Crystal record: ZrPt7Si2 (I4/mmm)

The starting structure is a guess, made by putting other elements into another crystal's structure, and relaxing or resizing it with learned potentials.

Structure relaxed by r2SCAN in our DFT code. Relaxed separately: PBEsol (our DFT code) and the machine-learned potential MACE-MPA-0.

Computing times, on virtual CPUs of a shared AMD EPYC server
Method | k-points | One run
r2SCAN (our DFT code) | 9×9×9 | 1.7 min on 1 CPU
r2SCAN (VASP) | 9×9×9 | not given
PBEsol (our DFT code) | 9×9×9 | 52 s on 1 CPU
r2SCAN+rVV10 (our DFT code) | 9×9×9 | 80 s on 2 CPUs
HSE06 (our DFT code) | 9×9×9 | 64 s on 16 CPUs
MACE-MPA-0 | n/a | under 1 s on 1 CPU
One run is the wall time to compute the 10-atom cell from scratch, at fixed geometry with those k-points, plus any analysis of its bands, orbitals and charges, which differs between methods.

The density of states is a broadened average over interpolated bands, and can be 20% or more from the value at the Fermi level itself.

Formation energy (eV/atom): r2SCAN gives −0.938, PBEsol gives −0.901, MACE-MPA-0 gives −0.884
Volume per atom (Å³): r2SCAN gives 15.76, PBEsol gives 15.55, MACE-MPA-0 gives 16.00
Bulk modulus (GPa): PBEsol gives 240, MACE-MPA-0 gives 215
Density of states at E_F (states/eV per atom): r2SCAN gives 0.21, PBEsol gives 0.22
Shear modulus (GPa): PBEsol gives 92, MACE-MPA-0 gives 73
Debye temperature from elasticity (K): PBEsol gives 319, MACE-MPA-0 gives 287
Highest phonon at Γ (cm⁻¹): PBEsol gives 415, MACE-MPA-0 gives 376

It has no band gap in r2SCAN. It has none in HSE06 either.

At 0 K, PBEsol finds no imaginary vibration at the zone centre.

The crystal is tetragonal (I4/mmm). Its primitive cell in extended XYZ format, in Å:
10
Lattice="0 -3.9907 0 -3.9907 0 0 1.9954 -1.9954 -9.8963" pbc="T T T"
Si -1.995 -1.995 -3.483
Si 0 -3.991 -6.413
Zr 0 0 0
Pt -1.995 -1.995 0
Pt -1.995 -3.991 -4.948
Pt 0 -1.995 -4.948
Pt -1.995 -3.991 -7.843
Pt 0 -1.995 -2.053
Pt 0 -1.995 -7.843
Pt -1.995 -3.991 -2.053